Relaxed structures from a DFT study of Sn in place of Ti at the 180° domain wall on (100) in tetragonal PbTiO3

They can include metastable forms and reference structures, such as a clean host or a free molecule. Learned potentials proposed many of the starting structures, and made any amorphous part.

The defect with the wall at one place (O108Pb36SnTi35), relaxed in r2SCAN+rVV10:
180
Lattice="8.2658 0 0 0 7.8106 0 0.0004 0.0001 35.1343" pbc="T T T"
Pb 4.099 0.195 0.011
Pb 8.234 0.194 0.01
O 2.036 1.867 0.009
O 6.169 1.867 0.009
Pb 4.101 4.1 0.011
Pb 8.234 4.099 0.01
O 2.037 5.772 0.009
O 6.167 5.772 0.009
O 0.073 1.921 1.927
O 4.206 1.92 1.926
O 0.073 5.826 1.926
O 4.206 5.826 1.928
Ti 1.885 2.008 1.951
Ti 6.018 2.008 1.951
O 2.145 3.88 1.97
O 6.277 3.88 1.969
Ti 1.885 5.913 1.951
Ti 6.018 5.913 1.951
O 2.145 7.785 1.969
O 6.278 7.785 1.97
Pb 3.767 0.034 3.907
Pb 7.9 0.034 3.907
O 2.185 1.924 3.907
O 6.318 1.925 3.907
Pb 3.767 3.939 3.907
Pb 7.9 3.938 3.907
O 2.185 5.83 3.907
O 6.318 5.83 3.907
O 0.09 1.933 5.854
O 4.223 1.933 5.854
Ti 1.863 1.959 5.855
Ti 5.996 1.958 5.855
O 2.186 3.89 5.853
O 6.318 3.89 5.854
O 0.09 5.839 5.854
O 4.223 5.839 5.853
Ti 1.863 5.864 5.855
Ti 5.996 5.864 5.855
O 2.185 7.795 5.854
O 6.318 7.796 5.853
Pb 3.766 0.034 7.805
Pb 7.899 0.034 7.805
O 2.184 1.925 7.801
O 6.317 1.924 7.801
Pb 3.767 3.938 7.804
Pb 7.899 3.938 7.805
O 2.185 5.829 7.8
O 6.316 5.83 7.801
O 2.142 3.88 9.739
O 6.275 3.879 9.738
O 2.142 7.785 9.737
O 6.274 7.785 9.739
O 0.07 1.921 9.781
O 4.204 1.921 9.781
Ti 1.883 2.007 9.76
Ti 6.017 2.008 9.76
O 0.07 5.825 9.778
O 4.204 5.826 9.783
Ti 1.882 5.912 9.757
Ti 6.017 5.913 9.759
Pb 4.1 0.193 11.698
Pb 8.24 0.195 11.706
O 2.032 1.866 11.699
O 6.163 1.87 11.701
Pb 4.103 4.098 11.699
Pb 8.237 4.098 11.704
O 2.028 5.774 11.697
O 6.166 5.77 11.7
O 3.997 1.921 13.618
O 8.126 1.922 13.617
Ti 2.187 2.007 13.644
Ti 6.313 2.007 13.641
O 3.996 5.827 13.61
O 8.126 5.826 13.619
Ti 2.185 5.912 13.637
Ti 6.315 5.913 13.64
O 1.924 3.88 13.655
O 6.054 3.88 13.665
O 1.923 7.786 13.656
O 6.056 7.785 13.661
Pb 0.302 0.035 15.595
Pb 4.433 0.027 15.6
O 1.886 1.927 15.596
O 6.014 1.924 15.604
Pb 0.303 3.929 15.595
Pb 4.433 3.937 15.601
O 1.892 5.831 15.591
O 6.006 5.833 15.599
O 3.991 1.936 17.544
O 1.878 3.886 17.531
O 8.107 5.843 17.513
Ti 2.208 5.856 17.532
Ti 6.338 5.857 17.543
O 1.878 7.803 17.531
O 8.093 1.936 17.557
Ti 2.224 1.95 17.551
Ti 6.312 1.952 17.553
O 6.016 3.893 17.557
O 3.98 5.842 17.556
O 6.015 7.795 17.561
O 1.843 5.842 19.445
Pb 0.268 0.042 19.452
O 1.88 1.939 19.494
O 6.022 1.936 19.517
Pb 0.269 3.856 19.452
Pb 4.448 3.933 19.548
O 6.06 5.841 19.509
Pb 4.45 7.78 19.544
O 1.843 0.046 21.472
Ti 2.206 1.942 21.473
O 3.979 1.939 21.473
Ti 6.348 1.946 21.473
O 8.11 1.941 21.472
O 1.843 3.836 21.471
O 6.051 3.892 21.472
Sn 2.098 5.848 21.473
O 4.097 5.84 21.471
O 8.144 5.845 21.471
Ti 6.336 5.851 21.473
O 6.051 7.797 21.471
O 1.88 1.941 23.45
O 6.023 1.938 23.427
Pb 4.448 3.929 23.4
O 6.06 5.843 23.435
Pb 4.449 7.775 23.403
Pb 0.268 0.039 23.497
Pb 0.268 3.852 23.496
O 1.843 5.844 23.5
Ti 2.226 1.943 25.394
O 3.991 1.938 25.395
Ti 6.313 1.944 25.391
O 8.093 1.939 25.382
O 1.88 3.887 25.415
O 6.017 3.894 25.386
Ti 2.209 5.849 25.412
O 3.98 5.845 25.385
Ti 6.34 5.849 25.402
O 8.107 5.846 25.427
O 1.88 7.804 25.413
O 6.016 7.796 25.384
O 6.013 1.936 27.342
Pb 4.434 3.904 27.347
O 6.006 5.844 27.347
Pb 4.434 7.803 27.348
Pb 0.304 0.001 27.354
O 1.886 1.938 27.35
Pb 0.304 3.896 27.354
O 1.891 5.844 27.356
O 3.98 1.937 29.301
O 8.109 1.937 29.301
Ti 2.209 1.951 29.298
Ti 6.337 1.951 29.299
O 1.885 3.892 29.299
O 6.016 3.892 29.292
O 3.979 5.842 29.308
O 8.11 5.843 29.299
Ti 2.208 5.856 29.305
Ti 6.339 5.856 29.301
O 1.885 7.798 29.3
O 6.016 7.797 29.294
Pb 0.303 0.032 31.248
Pb 4.436 0.03 31.248
O 1.885 1.926 31.245
O 6.019 1.927 31.243
Pb 0.302 3.933 31.248
Pb 4.435 3.936 31.248
O 1.883 5.831 31.247
O 6.02 5.83 31.244
O 3.998 1.921 33.225
O 8.13 1.921 33.225
Ti 2.186 2.008 33.203
Ti 6.318 2.008 33.204
O 1.926 3.88 33.183
O 6.06 3.88 33.182
O 3.998 5.826 33.224
O 8.131 5.827 33.228
Ti 2.186 5.913 33.204
Ti 6.319 5.913 33.204
O 1.927 7.786 33.183
O 6.059 7.786 33.181

The defect with the wall at one place (O108Pb36SnTi35), relaxed in r2SCAN+rVV10:
180
Lattice="8.2658 0 0 0 7.8106 0 0.0004 0.0001 35.1343" pbc="T T T"
O 0.074 1.922 1.908
O 4.212 1.923 1.906
Ti 1.885 2.007 1.933
Ti 6.025 2.008 1.93
O 2.147 3.881 1.944
O 0.076 5.828 1.9
O 4.211 5.827 1.908
Ti 1.887 5.913 1.927
Ti 6.024 5.913 1.929
O 2.149 7.787 1.946
O 6.283 3.881 1.953
O 6.282 7.786 1.952
Pb 3.77 0.035 3.883
Pb 7.904 0.025 3.889
O 2.187 1.928 3.885
O 6.324 1.927 3.894
Pb 3.77 3.929 3.882
Pb 7.906 3.937 3.889
O 2.18 5.831 3.879
O 6.333 5.833 3.888
O 0.082 1.938 5.834
O 4.245 1.937 5.847
Ti 1.848 1.95 5.84
Ti 6.026 1.952 5.842
O 2.195 3.886 5.821
O 6.322 3.894 5.848
O 0.093 5.843 5.845
O 4.231 5.843 5.802
Ti 1.865 5.856 5.821
Ti 6 5.856 5.832
O 2.194 7.803 5.82
O 6.323 7.796 5.849
Pb 3.805 0.041 7.741
Pb 3.804 3.854 7.74
O 2.231 5.843 7.734
O 2.194 1.939 7.784
O 6.316 1.938 7.806
Pb 7.89 3.931 7.836
O 6.278 5.843 7.798
Pb 7.888 7.778 7.833
O 2.23 0.046 9.761
O 0.094 1.941 9.761
Ti 1.868 1.942 9.762
O 4.229 1.939 9.762
Ti 5.991 1.943 9.762
O 2.231 3.836 9.761
O 6.287 3.893 9.761
Sn 1.975 5.847 9.762
O 4.195 5.846 9.761
Ti 6.003 5.849 9.761
O 8.241 5.84 9.761
O 6.289 7.798 9.761
O 2.193 1.94 11.739
O 6.316 1.939 11.717
Pb 7.891 3.926 11.689
O 6.279 5.845 11.725
Pb 7.89 7.774 11.692
Pb 3.806 0.036 11.785
Pb 3.806 3.851 11.785
O 2.23 5.845 11.789
O 0.083 1.94 13.685
Ti 1.848 1.943 13.682
O 4.246 1.94 13.672
Ti 6.026 1.943 13.681
O 2.194 3.887 13.704
O 6.322 3.895 13.675
O 0.093 5.845 13.674
Ti 1.865 5.848 13.701
O 4.232 5.845 13.716
Ti 6 5.848 13.69
O 2.193 7.804 13.703
O 6.323 7.796 13.675
Pb 3.769 0 15.643
O 2.188 1.939 15.64
O 6.326 1.938 15.632
Pb 3.769 3.895 15.643
Pb 7.905 3.903 15.636
O 2.183 5.844 15.645
O 6.334 5.844 15.637
Pb 7.905 7.803 15.636
O 0.093 1.937 17.591
O 4.231 1.937 17.591
Ti 1.864 1.951 17.587
Ti 6.002 1.951 17.589
O 2.188 3.892 17.589
O 6.324 3.892 17.583
O 0.094 5.842 17.598
O 4.229 5.843 17.589
Ti 1.865 5.856 17.594
Ti 6 5.856 17.59
O 2.188 7.798 17.589
O 6.323 7.797 17.583
Pb 3.77 0.031 19.537
Pb 7.903 0.029 19.537
O 2.188 1.926 19.535
O 6.32 1.927 19.533
Pb 3.771 3.933 19.538
Pb 7.905 3.935 19.538
O 2.191 5.832 19.537
O 6.319 5.832 19.534
O 0.075 1.921 21.514
O 4.208 1.921 21.515
Ti 1.887 2.008 21.492
Ti 6.02 2.007 21.493
O 2.146 3.88 21.472
O 6.279 3.881 21.472
O 0.076 5.827 21.514
O 4.209 5.828 21.518
Ti 1.888 5.913 21.494
Ti 6.02 5.913 21.494
O 2.148 7.786 21.473
O 6.281 7.786 21.471
Pb 4.096 0.194 23.433
Pb 8.231 0.195 23.433
O 2.038 1.868 23.433
O 6.171 1.868 23.433
Pb 4.108 4.099 23.436
Pb 8.241 4.1 23.435
O 2.037 5.773 23.434
O 6.172 5.773 23.433
O 4 1.922 25.35
O 8.133 1.922 25.35
Ti 2.187 2.009 25.374
Ti 6.32 2.009 25.374
O 1.928 3.881 25.393
O 6.06 3.881 25.393
O 4 5.827 25.35
O 8.133 5.826 25.352
Ti 2.188 5.914 25.375
Ti 6.321 5.914 25.375
O 1.93 7.786 25.393
O 6.063 7.786 25.393
Pb 0.305 0.035 27.33
Pb 4.438 0.035 27.33
O 1.888 1.925 27.331
O 6.021 1.926 27.331
Pb 0.306 3.94 27.331
Pb 4.439 3.94 27.331
O 1.888 5.83 27.331
O 6.021 5.83 27.331
O 3.983 1.934 29.278
O 8.115 1.934 29.278
Ti 2.21 1.96 29.279
Ti 6.343 1.96 29.278
O 1.887 3.891 29.277
O 6.02 3.891 29.278
O 3.983 5.84 29.278
O 8.116 5.84 29.277
Ti 2.21 5.865 29.278
Ti 6.343 5.865 29.278
O 1.887 7.797 29.277
O 6.02 7.797 29.277
Pb 0.306 0.035 31.228
Pb 4.439 0.035 31.228
O 1.889 1.926 31.225
O 6.022 1.925 31.225
Pb 0.306 3.94 31.228
Pb 4.439 3.94 31.227
O 1.888 5.83 31.224
O 6.022 5.831 31.225
O 4.002 1.922 33.206
O 8.134 1.921 33.204
Ti 2.19 2.009 33.183
Ti 6.321 2.009 33.183
O 1.93 3.881 33.162
O 6.064 3.88 33.162
O 4.003 5.826 33.202
O 8.134 5.827 33.206
Ti 2.191 5.914 33.181
Ti 6.321 5.915 33.182
O 1.931 7.786 33.161
O 6.064 7.786 33.163
Pb 4.099 0.196 35.129
Pb 8.237 0.194 35.121
O 2.039 1.868 35.122
O 6.175 1.87 35.125
Pb 4.102 4.099 35.127
Pb 8.238 4.099 35.121
O 2.043 5.774 35.121
O 6.171 5.773 35.124

The defect with the wall at one place (O108Pb36SnTi35), relaxed in r2SCAN+rVV10:
180
Lattice="8.2658 0 0 0 7.8106 0 0.0004 0.0001 35.1343" pbc="T T T"
Pb 4.099 0.195 0.005
Pb 8.233 0.195 0.004
O 2.038 1.869 0.002
O 6.17 1.869 0.002
Pb 4.104 4.1 0.003
Pb 8.236 4.1 0.003
O 2.037 5.774 0.002
O 6.171 5.773 0.002
O 0.074 1.922 1.92
O 4.207 1.922 1.92
Ti 1.886 2.009 1.944
Ti 6.019 2.009 1.944
O 0.074 5.827 1.92
O 4.207 5.828 1.919
Ti 1.887 5.914 1.944
Ti 6.019 5.914 1.944
O 2.146 3.881 1.962
O 6.278 3.881 1.962
O 2.147 7.787 1.962
O 6.279 7.787 1.962
Pb 3.768 0.034 3.9
Pb 7.901 0.034 3.9
O 2.186 1.925 3.9
O 6.32 1.926 3.901
Pb 3.769 3.939 3.9
Pb 7.902 3.94 3.899
O 2.188 5.832 3.9
O 6.318 5.831 3.9
O 0.092 1.935 5.848
O 4.225 1.935 5.846
Ti 1.864 1.96 5.849
Ti 5.997 1.96 5.848
O 2.187 3.892 5.845
O 6.32 3.891 5.848
O 0.091 5.84 5.843
O 4.226 5.84 5.849
Ti 1.863 5.865 5.846
Ti 5.998 5.865 5.848
O 2.187 7.797 5.847
O 6.32 7.797 5.848
Pb 3.768 0.035 7.795
Pb 7.899 0.036 7.799
O 2.187 1.927 7.794
O 6.319 1.925 7.795
Pb 3.768 3.94 7.796
Pb 7.899 3.937 7.797
O 2.181 5.83 7.792
O 6.323 5.831 7.794
O 2.147 3.882 9.733
O 6.279 3.88 9.73
Ti 1.883 5.914 9.748
O 2.149 7.787 9.727
O 6.275 7.786 9.733
O 0.073 1.922 9.774
O 4.207 1.922 9.778
Ti 1.885 2.008 9.755
Ti 6.019 2.009 9.756
O 0.072 5.828 9.784
O 4.206 5.826 9.764
Ti 6.018 5.914 9.753
Pb 4.087 0.189 11.682
Pb 8.231 0.207 11.706
O 2.042 1.864 11.691
O 6.171 1.87 11.698
Pb 4.083 4.105 11.686
Pb 8.23 4.098 11.694
O 2.06 5.778 11.684
O 6.151 5.771 11.693
O 4.016 1.924 13.611
O 8.112 1.914 13.632
Ti 2.21 2.009 13.642
Ti 6.283 2.015 13.642
O 1.918 3.874 13.628
O 4.001 5.824 13.632
O 8.128 5.83 13.578
Ti 2.188 5.918 13.626
Ti 6.314 5.916 13.63
O 1.926 7.793 13.639
O 6.071 3.881 13.67
O 6.058 7.781 13.667
Pb 0.262 0.088 15.547
Pb 0.265 3.893 15.537
O 1.847 5.819 15.54
Pb 4.453 0.009 15.636
O 1.885 1.933 15.59
O 6.028 1.917 15.614
O 6.068 5.831 15.606
Pb 4.44 3.983 15.653
O 4.096 5.818 17.55
O 1.848 0.048 17.566
Ti 2.206 1.948 17.565
O 3.981 1.943 17.561
O 8.111 1.932 17.56
Ti 6.348 1.955 17.563
O 1.839 3.837 17.569
O 6.057 3.891 17.569
O 8.146 5.848 17.565
Sn 2.096 5.852 17.567
Ti 6.338 5.861 17.565
O 6.044 7.795 17.569
O 1.88 1.941 19.544
O 6.022 1.935 19.522
Pb 4.449 3.933 19.493
O 6.057 5.843 19.529
Pb 4.454 7.785 19.503
Pb 0.27 0.043 19.59
Pb 0.27 3.855 19.59
O 1.845 5.845 19.593
Ti 2.226 1.944 21.487
O 3.991 1.939 21.489
Ti 6.314 1.946 21.485
O 8.094 1.94 21.476
O 1.88 3.889 21.509
O 6.019 3.895 21.48
Ti 2.21 5.849 21.506
O 3.981 5.845 21.481
Ti 6.34 5.849 21.494
O 8.107 5.847 21.519
O 1.881 7.806 21.508
O 6.015 7.797 21.478
O 1.886 1.941 23.444
O 6.014 1.939 23.436
Pb 0.304 3.892 23.449
Pb 4.433 3.901 23.443
O 6.007 5.846 23.442
Pb 0.303 7.808 23.449
Pb 4.433 7.799 23.443
O 1.891 5.846 23.45
Ti 2.21 1.944 25.391
O 3.98 1.941 25.391
Ti 6.338 1.944 25.392
O 8.109 1.941 25.391
O 1.886 3.894 25.395
O 6.017 3.893 25.389
Ti 2.209 5.849 25.398
O 3.979 5.846 25.397
Ti 6.34 5.849 25.394
O 8.11 5.846 25.39
O 1.886 7.799 25.395
O 6.017 7.799 25.39
O 1.883 1.939 27.342
O 6.017 1.939 27.34
Pb 0.303 3.9 27.343
Pb 4.436 3.902 27.343
O 1.882 5.845 27.344
O 6.018 5.844 27.341
Pb 0.303 7.808 27.343
Pb 4.436 7.806 27.343
O 3.98 1.938 29.295
O 8.112 1.938 29.295
Ti 2.209 1.952 29.293
Ti 6.341 1.952 29.294
O 1.886 3.893 29.29
O 6.019 3.893 29.289
O 3.979 5.843 29.294
O 8.112 5.843 29.297
Ti 2.208 5.857 29.295
Ti 6.342 5.857 29.294
O 1.886 7.798 29.29
O 6.019 7.798 29.289
Pb 0.304 0.031 31.241
Pb 4.436 0.031 31.241
O 1.887 1.927 31.238
O 6.02 1.927 31.238
Pb 0.304 3.935 31.241
Pb 4.437 3.936 31.241
O 1.887 5.832 31.238
O 6.019 5.833 31.238
O 3.999 1.923 33.218
O 8.132 1.922 33.219
Ti 2.187 2.009 33.197
Ti 6.32 2.008 33.197
O 1.928 3.881 33.176
O 6.061 3.881 33.175
O 3.999 5.827 33.219
O 8.132 5.827 33.218
Ti 2.187 5.914 33.197
Ti 6.32 5.914 33.197
O 1.929 7.786 33.175
O 6.062 7.787 33.175

The defect with the wall at one place (O108Pb36SnTi35), relaxed in r2SCAN+rVV10:
180
Lattice="8.2658 0 0 0 7.8106 0 0.0004 0.0001 35.1343" pbc="T T T"
Pb 4.1 0.196 0.003
Pb 8.237 0.196 0.001
O 2.039 1.871 0.002
O 6.172 1.871 0.002
Pb 4.101 4.102 0.003
Pb 8.236 4.101 0.001
O 2.039 5.776 0.002
O 6.172 5.776 0.002
O 0.076 1.924 1.92
O 4.21 1.925 1.919
Ti 1.888 2.01 1.944
Ti 6.021 2.01 1.942
O 0.076 5.83 1.92
O 4.21 5.83 1.919
Ti 1.888 5.916 1.942
Ti 6.021 5.916 1.942
O 2.148 3.884 1.962
O 6.281 3.883 1.963
O 2.148 7.789 1.961
O 6.281 7.789 1.963
Pb 3.772 0.033 3.898
Pb 7.906 0.033 3.898
O 2.19 1.929 3.899
O 6.323 1.929 3.9
Pb 3.772 3.937 3.898
Pb 7.906 3.938 3.898
O 2.19 5.835 3.899
O 6.323 5.835 3.9
O 0.096 1.94 5.843
O 4.231 1.94 5.841
Ti 1.868 1.955 5.847
Ti 6.001 1.954 5.844
O 2.191 3.895 5.845
O 6.324 3.895 5.848
O 0.097 5.845 5.843
O 4.23 5.846 5.84
Ti 1.869 5.859 5.844
Ti 6.001 5.86 5.844
O 2.191 7.8 5.847
O 6.324 7.8 5.85
Pb 3.772 0.003 7.795
Pb 7.908 0.002 7.794
O 2.193 1.942 7.793
O 6.326 1.942 7.797
Pb 3.773 3.905 7.795
Pb 7.907 3.906 7.794
O 2.195 5.844 7.792
O 6.327 5.843 7.797
O 4.231 1.942 9.742
Ti 6.001 1.951 9.743
O 2.192 3.896 9.741
O 0.098 5.846 9.743
O 4.235 5.845 9.745
Ti 1.868 5.857 9.742
Ti 6.004 5.858 9.744
O 2.189 7.8 9.736
O 6.33 7.801 9.744
O 0.098 1.94 9.753
Ti 1.871 1.953 9.753
O 6.328 3.894 9.751
Pb 3.761 0.02 11.692
Pb 7.917 0.029 11.681
O 2.193 1.932 11.687
O 6.327 1.926 11.699
Pb 3.765 3.926 11.696
Pb 7.91 3.916 11.685
O 2.189 5.841 11.684
O 6.338 5.845 11.694
O 2.159 3.889 13.606
O 6.312 3.882 13.637
Ti 1.874 5.885 13.644
Ti 6.032 5.901 13.64
O 2.184 7.794 13.618
O 0.09 1.927 13.682
O 4.217 1.912 13.67
Ti 1.894 2.005 13.673
Ti 6.009 1.982 13.65
O 0.079 5.838 13.684
O 4.239 5.841 13.652
O 6.311 7.796 13.66
Pb 3.951 0.12 15.541
O 2.164 5.823 15.54
Pb 8.1 0.176 15.576
O 2.085 1.875 15.596
O 6.242 1.91 15.596
Pb 8.032 4.004 15.571
Pb 4.093 4.111 15.642
O 6.209 5.759 15.597
O 4.111 5.75 17.54
O 8.15 5.855 17.516
O 1.95 0.053 17.613
O 8.116 1.896 17.572
Ti 2.204 1.97 17.556
O 4.015 1.956 17.558
Ti 6.309 1.995 17.575
O 1.891 3.837 17.581
O 6.126 3.873 17.578
Sn 2.043 5.86 17.57
Ti 6.261 5.926 17.568
O 6.072 7.782 17.561
Pb 4.426 0.028 19.527
O 6.016 1.913 19.53
Pb 4.43 3.961 19.493
O 6.054 5.84 19.529
Pb 0.266 0.083 19.571
O 1.88 1.952 19.557
Pb 0.259 3.871 19.585
O 1.845 5.826 19.598
O 3.988 1.935 21.483
O 8.091 1.939 21.473
Ti 2.218 1.954 21.488
Ti 6.31 1.957 21.494
O 1.873 3.891 21.523
O 6.019 3.894 21.482
O 3.974 5.843 21.477
O 8.102 5.849 21.521
Ti 2.201 5.858 21.505
Ti 6.336 5.859 21.491
O 1.881 7.807 21.507
O 6.004 7.797 21.485
Pb 0.301 0.002 23.447
O 1.88 1.939 23.449
O 6.011 1.94 23.439
Pb 0.3 3.901 23.45
Pb 4.43 3.911 23.444
O 6.001 5.845 23.443
Pb 4.428 7.803 23.446
O 1.886 5.851 23.454
Ti 2.207 1.946 25.391
O 3.977 1.943 25.393
Ti 6.334 1.947 25.395
O 8.104 1.942 25.396
O 1.882 3.896 25.397
O 6.012 3.895 25.391
O 3.975 5.847 25.398
O 8.106 5.849 25.392
Ti 2.205 5.852 25.399
Ti 6.337 5.852 25.394
O 1.883 7.802 25.401
O 6.013 7.801 25.391
Pb 0.301 0 27.343
O 1.88 1.943 27.345
O 6.014 1.941 27.342
Pb 0.301 3.901 27.343
Pb 4.433 3.903 27.343
O 1.879 5.846 27.346
O 6.015 5.846 27.342
Pb 4.433 7.808 27.344
O 3.979 1.94 29.296
O 8.11 1.94 29.297
Ti 2.207 1.953 29.293
Ti 6.339 1.953 29.295
O 1.884 3.895 29.293
O 6.017 3.895 29.29
O 3.978 5.846 29.296
O 8.111 5.846 29.299
Ti 2.206 5.859 29.295
Ti 6.34 5.859 29.294
O 1.884 7.801 29.291
O 6.017 7.8 29.29
Pb 0.303 0.033 31.24
Pb 4.436 0.032 31.241
O 1.886 1.929 31.239
O 6.019 1.929 31.239
Pb 0.303 3.937 31.24
Pb 4.436 3.938 31.241
O 1.886 5.835 31.24
O 6.018 5.835 31.239
O 4 1.925 33.219
O 8.133 1.925 33.219
Ti 2.188 2.011 33.196
Ti 6.32 2.011 33.196
O 1.929 3.884 33.176
O 6.062 3.883 33.176
O 4 5.83 33.219
O 8.133 5.83 33.219
Ti 2.188 5.916 33.196
Ti 6.32 5.917 33.196
O 1.929 7.789 33.177
O 6.062 7.789 33.176

The defect with the wall at one place (O108Pb36SnTi35), relaxed in r2SCAN+rVV10:
180
Lattice="8.2658 0 0 0 7.8106 0 0.0004 0.0001 35.1343" pbc="T T T"
Pb 4.101 0.196 0.005
Pb 8.238 0.196 0.003
O 2.041 1.871 0.001
O 6.173 1.872 0.001
Pb 4.104 4.101 0.004
Pb 8.236 4.101 0.003
O 2.04 5.777 0.001
O 6.173 5.776 0.001
O 0.078 1.925 1.918
O 4.211 1.925 1.918
Ti 1.889 2.011 1.943
Ti 6.023 2.01 1.942
O 0.078 5.83 1.918
O 4.211 5.831 1.918
Ti 1.889 5.916 1.942
Ti 6.023 5.916 1.943
O 2.149 3.884 1.96
O 6.283 3.884 1.961
O 2.15 7.789 1.96
O 6.282 7.789 1.961
Pb 3.773 0.032 3.899
Pb 7.906 0.032 3.9
O 2.191 1.93 3.898
O 6.324 1.93 3.899
Pb 3.773 3.937 3.899
Pb 7.906 3.937 3.899
O 2.191 5.835 3.898
O 6.324 5.835 3.899
O 0.097 1.94 5.841
O 4.231 1.941 5.841
Ti 1.869 1.954 5.846
Ti 6.003 1.954 5.845
O 2.192 3.895 5.845
O 6.325 3.895 5.847
O 0.098 5.846 5.842
O 4.231 5.846 5.839
Ti 1.87 5.859 5.844
Ti 6.002 5.859 5.845
O 2.192 7.801 5.846
O 6.325 7.8 5.847
Pb 3.774 0 7.797
O 2.194 1.943 7.793
O 6.327 1.941 7.796
Pb 3.774 3.901 7.796
Pb 7.908 3.904 7.797
O 2.196 5.846 7.792
O 6.325 5.847 7.795
Pb 7.908 7.808 7.797
O 0.098 1.943 9.744
Ti 1.868 1.947 9.748
O 4.236 1.943 9.743
Ti 6.006 1.947 9.744
O 2.192 3.897 9.74
O 6.328 3.896 9.746
O 0.099 5.847 9.739
O 4.234 5.849 9.746
Ti 1.87 5.852 9.74
Ti 6.004 5.852 9.746
O 2.192 7.802 9.737
O 6.328 7.801 9.747
Pb 3.773 0.002 11.692
O 2.194 1.94 11.689
O 6.329 1.941 11.699
Pb 3.774 3.9 11.69
Pb 7.91 3.911 11.697
O 6.339 5.844 11.695
O 2.188 5.851 11.684
Pb 7.911 7.803 11.695
Ti 6.03 1.957 13.646
O 2.2 3.891 13.616
O 4.237 5.848 13.618
Ti 1.873 5.858 13.633
Ti 6.004 5.86 13.649
O 2.193 7.807 13.63
O 0.086 1.934 13.654
O 4.248 1.94 13.665
Ti 1.856 1.954 13.652
O 6.321 3.894 13.656
O 0.099 5.843 13.66
O 6.335 7.797 13.651
O 2.228 5.827 15.54
Pb 7.913 0.028 15.616
Pb 3.809 0.082 15.568
O 6.322 1.911 15.608
O 2.192 1.95 15.582
Pb 3.816 3.872 15.555
Pb 7.91 3.964 15.649
O 6.285 5.842 15.608
O 2.123 0.052 17.526
O 4.223 1.895 17.566
O 0.057 1.954 17.578
Ti 1.869 1.97 17.582
Ti 6.031 1.996 17.563
O 2.18 3.837 17.555
O 6.211 3.873 17.555
O 8.227 5.752 17.595
Sn 2.031 5.86 17.569
O 4.189 5.855 17.621
Ti 6.08 5.923 17.574
O 6.266 7.782 17.58
O 1.985 1.876 19.542
O 6.096 1.911 19.542
Pb 8.261 4.109 19.511
O 6.128 5.758 19.541
Pb 0.122 0.119 19.596
Pb 4.245 0.174 19.558
Pb 4.309 4.003 19.571
O 1.907 5.821 19.599
O 3.983 1.928 21.456
O 8.122 1.912 21.466
Ti 2.179 2.004 21.466
Ti 6.33 1.983 21.488
O 1.91 3.888 21.529
O 6.027 3.882 21.501
O 3.994 5.835 21.454
O 8.1 5.839 21.484
Ti 2.2 5.887 21.497
Ti 6.307 5.902 21.499
O 1.891 7.793 21.52
O 6.027 7.795 21.477
Pb 0.312 0.025 23.449
O 6.013 1.925 23.439
Pb 0.308 3.929 23.445
O 6.002 5.843 23.443
Pb 4.423 0.033 23.457
O 1.88 1.932 23.45
Pb 4.43 3.92 23.455
O 1.885 5.839 23.453
O 3.976 1.94 25.384
O 8.108 1.94 25.395
Ti 2.203 1.954 25.387
Ti 6.339 1.952 25.395
O 1.882 3.895 25.396
O 6.013 3.893 25.387
O 3.977 5.845 25.394
O 8.105 5.845 25.391
Ti 2.206 5.858 25.398
Ti 6.336 5.859 25.395
O 1.885 7.799 25.399
O 6.01 7.8 25.393
Pb 0.303 0.004 27.346
Pb 4.433 0.003 27.346
O 1.882 1.941 27.344
O 6.014 1.941 27.34
Pb 0.302 3.906 27.345
Pb 4.434 3.907 27.346
O 1.88 5.844 27.345
O 6.014 5.843 27.341
O 3.979 1.94 29.295
O 8.111 1.94 29.295
Ti 2.208 1.955 29.292
Ti 6.34 1.955 29.295
O 1.885 3.895 29.291
O 6.017 3.894 29.289
O 3.979 5.844 29.295
O 8.111 5.845 29.297
Ti 2.207 5.859 29.295
Ti 6.34 5.86 29.294
O 1.885 7.8 29.29
O 6.017 7.8 29.287
Pb 0.304 0.033 31.242
Pb 4.436 0.033 31.242
O 1.886 1.929 31.238
O 6.02 1.928 31.237
Pb 0.304 3.937 31.242
Pb 4.436 3.938 31.242
O 1.887 5.834 31.238
O 6.019 5.835 31.238
O 4.001 1.924 33.217
O 8.134 1.924 33.218
Ti 2.189 2.011 33.195
Ti 6.321 2.01 33.197
O 1.93 3.883 33.175
O 6.063 3.883 33.174
O 4.001 5.83 33.218
O 8.134 5.83 33.218
Ti 2.189 5.916 33.197
Ti 6.321 5.916 33.197
O 1.93 7.788 33.175
O 6.063 7.789 33.175
